Relaxed structures: R-3m MoB2(01-12) on Fm-3m HfC(100)

5 cells of MoB2(01-12) on 10 of HfC(100), with [01-1-1] along [01-3]; the film is strained by +2.0% and −2.7% in the plane and +0.2% along its normal. The learned potential PET-MAD placed the film on the substrate, for up to three pairs of terminations. DFT then relaxed up to 6 Å on each side of the interface, with the rest of the substrate held and the rest of the film rigid, and the same atoms of each slab alone.

The interface (100 B, 50 C, 50 Hf and 50 Mo atoms), relaxed in r2SCAN+rVV10:
250
Lattice="3.2753 6.5507 0 -13.1014 6.5507 0 0 0 35.84" pbc="T T F"
C -1.639 1.635 6.543
C -8.19 4.91 6.543
C -4.915 4.91 6.543
C -1.639 4.91 6.543
C 1.636 4.91 6.543
C -11.465 8.185 6.543
C -8.19 8.185 6.543
C -4.915 8.185 6.543
C -1.639 8.186 6.543
C -8.19 11.461 6.543
Hf -0.001 0 6.624
Hf -6.551 3.275 6.624
Hf -3.276 3.275 6.624
Hf -0.001 3.275 6.624
Hf -9.827 6.551 6.624
Hf -6.551 6.551 6.624
Hf -3.276 6.551 6.624
Hf -0.001 6.551 6.624
Hf -9.827 9.826 6.624
Hf -6.551 9.826 6.624
C -3.277 3.273 8.827
C -0.002 3.273 8.827
C -9.828 6.548 8.827
C -6.553 6.548 8.827
C -3.277 6.548 8.827
C -0.002 6.548 8.827
C 3.273 6.549 8.827
C -9.828 9.824 8.827
C -6.553 9.824 8.827
C -3.277 9.824 8.827
Hf -1.637 1.639 8.882
Hf -8.188 4.914 8.882
Hf -4.912 4.914 8.882
Hf -1.637 4.914 8.882
Hf 1.638 4.914 8.882
Hf -11.463 8.189 8.882
Hf -8.188 8.189 8.882
Hf -4.912 8.189 8.882
Hf -1.637 8.189 8.882
Hf -8.188 11.464 8.882
Hf 0 0 11.159
C -1.638 1.638 11.159
Hf -6.551 3.275 11.159
Hf -3.275 3.275 11.159
Hf 0 3.275 11.159
C -8.188 4.913 11.159
C -4.913 4.913 11.159
C -1.638 4.913 11.159
C 1.638 4.913 11.159
Hf -9.826 6.551 11.159
Hf -6.551 6.551 11.159
Hf -3.275 6.551 11.159
Hf 0 6.551 11.159
C -11.464 8.188 11.159
C -8.188 8.188 11.159
C -4.913 8.188 11.159
C -1.638 8.188 11.159
Hf -9.826 9.826 11.159
Hf -6.551 9.826 11.159
C -8.188 11.464 11.159
Hf -8.178 4.94 13.445
Hf -1.633 4.908 13.408
C -3.253 6.554 13.447
Hf -8.174 8.177 13.435
Hf -4.904 8.21 13.444
Hf -1.643 8.208 13.404
C -9.833 9.824 13.413
C -6.529 9.843 13.427
Hf -8.196 11.481 13.443
Hf -1.638 1.651 13.488
C -6.52 3.271 13.541
C -0.016 3.29 13.529
Hf -4.924 4.882 13.505
Hf 1.624 4.912 13.473
C -9.832 6.548 13.507
C 3.264 6.531 13.521
C -6.557 6.553 13.48
C -0.029 6.552 13.515
Hf -11.475 8.152 13.45
C -3.284 3.284 13.6
Hf -3.416 6.569 15.597
Hf -9.783 9.73 15.562
Hf -6.474 9.903 15.605
C -8.164 4.929 15.737
Hf -6.631 6.584 15.732
Hf 0.014 6.691 15.72
C -11.476 8.134 15.713
C -8.164 8.245 15.717
C -4.922 8.181 15.711
C -1.645 1.65 15.797
Hf 0.079 3.17 15.795
Hf -9.84 6.55 15.834
C -8.18 11.393 15.782
Hf -6.59 3.338 15.909
C -4.92 4.954 15.948
Hf -9.83 13.08 15.854
Hf -3.254 3.235 15.954
C 1.645 4.886 16.007
C -1.603 8.208 16.357
C -1.628 4.95 16.456
B -4.685 5.434 17.542
Mo -5.04 7.996 17.808
Mo -7.826 9.193 17.822
B -1.965 4.329 17.933
Mo 0.196 5.246 17.915
Mo -2.364 6.594 17.915
Mo -10.442 10.659 17.94
B -9.874 8.363 18.105
B -1.45 8.592 18.051
B -7.157 7.098 18.199
B 0.656 3.071 18.264
B 1.128 7.274 18.34
B -4.131 9.847 18.424
B -6.803 11.15 18.423
B -9.384 12.489 18.435
B -3.448 4.836 18.777
B -5.937 6.112 18.763
B -0.805 3.479 18.922
B -0.512 7.24 18.926
B -8.667 7.397 18.859
B -3.114 8.508 18.915
B -5.803 9.833 18.897
B 2.063 5.954 18.995
B -11.251 8.733 18.953
B -8.449 11.119 18.977
Mo -2.84 2.648 19.413
Mo -5.467 3.979 19.394
Mo -10.705 6.555 19.444
Mo -0.229 1.302 19.5
Mo -8.073 5.258 19.479
Mo -4.029 6.755 20.235
Mo -6.667 8.041 20.234
Mo 1.147 4.109 20.3
Mo -1.447 5.456 20.266
Mo -9.31 9.336 20.281
B -3.543 4.541 20.587
B -6.124 5.846 20.614
B -0.938 3.217 20.677
B -8.769 7.144 20.66
B -11.392 8.449 20.698
B 2.132 6.055 20.813
B -0.473 7.389 20.752
B -3.074 8.688 20.751
B -5.716 9.995 20.769
B -8.334 11.282 20.791
B 0.265 2.315 21.527
B -2.365 3.648 21.497
B -4.953 4.957 21.492
B 0.458 6.009 21.478
B -7.569 6.247 21.499
B -2.14 7.309 21.47
B -10.2 7.546 21.521
B -4.75 8.622 21.452
B -7.377 9.916 21.471
B -10.004 11.23 21.479
Mo -1.834 1.401 21.973
Mo -4.45 2.718 21.951
Mo -7.063 4.016 21.957
Mo -9.681 5.316 21.966
Mo -12.309 6.62 21.972
Mo -0.416 4.217 22.751
Mo -3.036 5.527 22.751
Mo -5.657 6.837 22.751
Mo -8.277 8.147 22.751
Mo -10.897 9.457 22.751
B 0.105 1.979 23.212
B -2.515 3.289 23.212
B -5.135 4.599 23.212
B -7.755 5.91 23.212
B -10.376 7.22 23.212
B 0.56 6.155 23.276
B -2.06 7.465 23.276
B -4.68 8.776 23.276
B -7.301 10.086 23.276
B -9.921 11.396 23.276
B -1.326 2.393 24.05
B -3.946 3.703 24.05
B 1.497 4.766 23.986
B -6.566 5.013 24.05
B -1.123 6.076 23.986
B -9.187 6.323 24.05
B -3.743 7.386 23.986
B -11.807 7.633 24.05
B -6.364 8.696 23.986
B -8.984 10.007 23.986
Mo 2.471 6.708 24.512
Mo -0.149 8.018 24.512
Mo -2.769 9.328 24.512
Mo -5.39 10.638 24.512
Mo -8.01 11.948 24.512
Mo 0.601 2.969 25.302
Mo -2.019 4.279 25.302
Mo -4.639 5.589 25.302
Mo -7.26 6.899 25.302
Mo -9.88 8.21 25.302
B -1.502 2.038 25.755
B -4.123 3.348 25.755
B -6.743 4.658 25.755
B 1.585 4.939 25.804
B -9.363 5.968 25.755
B -1.035 6.249 25.804
B -11.983 7.278 25.755
B -3.656 7.559 25.804
B -6.276 8.869 25.804
B -8.896 10.179 25.804
B -0.094 4.855 26.482
B -2.714 6.165 26.482
B -5.334 7.475 26.482
B -7.955 8.785 26.482
B -10.575 10.095 26.482
B -0.312 1.144 26.61
B -2.932 2.454 26.61
B -5.552 3.764 26.61
B -8.172 5.074 26.61
B -10.793 6.384 26.61
Mo 0.879 6.803 27.014
Mo -1.741 8.113 27.014
Mo -4.362 9.423 27.014
Mo -6.982 10.733 27.014
Mo -9.602 12.043 27.014
Mo -0.996 3.05 27.782
Mo -3.616 4.36 27.782
Mo -6.237 5.67 27.782
Mo -8.857 6.98 27.782
Mo -11.477 8.29 27.782
B -0.421 0.923 28.439
B -3.041 2.233 28.439
B -5.662 3.543 28.439
B -8.282 4.853 28.439
B -0.006 5.029 28.395
B -10.902 6.163 28.439
B -2.626 6.339 28.395
B -5.247 7.649 28.395
B -7.867 8.959 28.395
B -10.487 10.269 28.395
B 0.966 3.7 28.677
B -1.654 5.01 28.677
B -4.274 6.32 28.677
B -6.894 7.63 28.677
B -9.515 8.94 28.677
B -1.898 1.244 29.148
B -4.518 2.554 29.148
B -7.139 3.864 29.148
B -9.759 5.174 29.148
B -12.379 6.484 29.148
Mo 1.946 5.66 29.365
Mo -0.674 6.971 29.365
Mo -3.294 8.281 29.365
Mo -5.915 9.591 29.365
Mo -8.535 10.901 29.365

The strained slab of R-3m MoB2(01-12) alone (100 B and 50 Mo atoms), relaxed in r2SCAN+rVV10:
150
Lattice="3.2753 6.5507 0 -13.1014 6.5507 0 0 0 25.6" pbc="T T F"
Mo 0.084 5.305 7.085
Mo -2.536 6.615 7.085
Mo -5.157 7.925 7.085
Mo -7.777 9.236 7.085
Mo -10.397 10.546 7.085
B 0.641 3.143 7.227
B -1.98 4.453 7.227
B -4.6 5.763 7.227
B -7.22 7.073 7.227
B -9.84 8.383 7.227
B 1.069 7.276 7.717
B -1.551 8.586 7.716
B -4.171 9.896 7.717
B -6.791 11.206 7.717
B -9.412 12.516 7.717
B -0.839 3.459 7.919
B -3.459 4.769 7.919
B -6.079 6.08 7.919
B -8.7 7.39 7.919
B -11.32 8.7 7.919
B 2.042 5.946 8.014
B -0.578 7.256 8.014
B -3.198 8.567 8.014
B -5.818 9.877 8.014
B -8.439 11.187 8.014
Mo -0.253 1.356 8.651
Mo -2.873 2.666 8.651
Mo -5.493 3.976 8.651
Mo -8.113 5.286 8.651
Mo -10.734 6.596 8.651
Mo 1.152 4.166 9.39
Mo -1.468 5.476 9.39
Mo -4.088 6.786 9.39
Mo -6.709 8.096 9.39
Mo -9.329 9.406 9.39
B -0.93 3.278 9.81
B -3.55 4.588 9.81
B -6.17 5.898 9.81
B -8.79 7.209 9.81
B -11.411 8.519 9.81
B 2.114 6.089 9.95
B -0.506 7.399 9.95
B -3.126 8.71 9.95
B -5.747 10.02 9.95
B -8.367 11.33 9.95
B 0.443 6.023 10.63
B -2.177 7.333 10.63
B -4.797 8.643 10.63
B -7.417 9.954 10.63
B -10.038 11.264 10.63
B 0.256 2.374 10.669
B -2.364 3.684 10.669
B -4.985 4.994 10.669
B -7.605 6.304 10.669
B -10.225 7.615 10.669
Mo -1.857 1.423 11.126
Mo -4.477 2.733 11.126
Mo -7.097 4.043 11.126
Mo -9.717 5.353 11.126
Mo -12.338 6.663 11.126
Mo -0.447 4.246 11.917
Mo -3.068 5.556 11.917
Mo -5.688 6.866 11.917
Mo -8.308 8.177 11.917
Mo -10.928 9.487 11.917
B 0.074 2.008 12.379
B -2.546 3.318 12.379
B -5.167 4.629 12.379
B -7.787 5.939 12.379
B 0.529 6.185 12.443
B -10.407 7.249 12.379
B -2.091 7.495 12.443
B -4.712 8.805 12.443
B -7.332 10.115 12.443
B -9.952 11.425 12.443
B -1.357 2.422 13.216
B -3.977 3.732 13.216
B 1.466 4.795 13.152
B -6.598 5.042 13.216
B -1.154 6.106 13.152
B -9.218 6.352 13.216
B -3.775 7.416 13.152
B -11.838 7.662 13.216
B -6.395 8.726 13.152
B -9.015 10.036 13.152
Mo 2.44 6.737 13.678
Mo -0.181 8.047 13.678
Mo -2.801 9.357 13.678
Mo -5.421 10.668 13.678
Mo -8.041 11.978 13.678
Mo 0.57 2.998 14.469
Mo -2.051 4.309 14.469
Mo -4.671 5.619 14.469
Mo -7.291 6.929 14.469
Mo -9.911 8.239 14.469
B -1.534 2.067 14.922
B -4.154 3.377 14.922
B -6.774 4.687 14.922
B -9.395 5.998 14.922
B -12.015 7.308 14.922
B 1.554 4.968 14.97
B -1.067 6.278 14.97
B -3.687 7.588 14.97
B -6.307 8.899 14.97
B -8.928 10.209 14.97
B -0.125 4.884 15.649
B -2.745 6.194 15.649
B -5.366 7.505 15.649
B -7.986 8.815 15.649
B -10.606 10.125 15.649
B -0.343 1.173 15.777
B -2.963 2.483 15.777
B -5.584 3.793 15.777
B -8.204 5.104 15.777
B -10.824 6.414 15.777
Mo 0.848 6.832 16.18
Mo -1.773 8.142 16.18
Mo -4.393 9.452 16.18
Mo -7.013 10.762 16.18
Mo -9.633 12.073 16.18
Mo -1.027 3.079 16.949
Mo -3.648 4.389 16.949
Mo -6.268 5.699 16.949
Mo -8.888 7.009 16.949
Mo -11.508 8.32 16.949
B -0.452 0.952 17.605
B -3.073 2.262 17.605
B -5.693 3.572 17.605
B -8.313 4.882 17.605
B -0.037 5.058 17.562
B -10.934 6.193 17.605
B -2.658 6.368 17.562
B -5.278 7.678 17.562
B -7.898 8.988 17.562
B -10.519 10.298 17.562
B 0.935 3.729 17.844
B -1.685 5.039 17.844
B -4.305 6.349 17.844
B -6.926 7.659 17.844
B -9.546 8.969 17.844
B -1.929 1.273 18.315
B -4.55 2.583 18.315
B -7.17 3.893 18.315
B -9.79 5.203 18.315
B -12.411 6.513 18.315
Mo 1.915 5.69 18.532
Mo -0.706 7 18.532
Mo -3.326 8.31 18.532
Mo -5.946 9.62 18.532
Mo -8.566 10.93 18.532
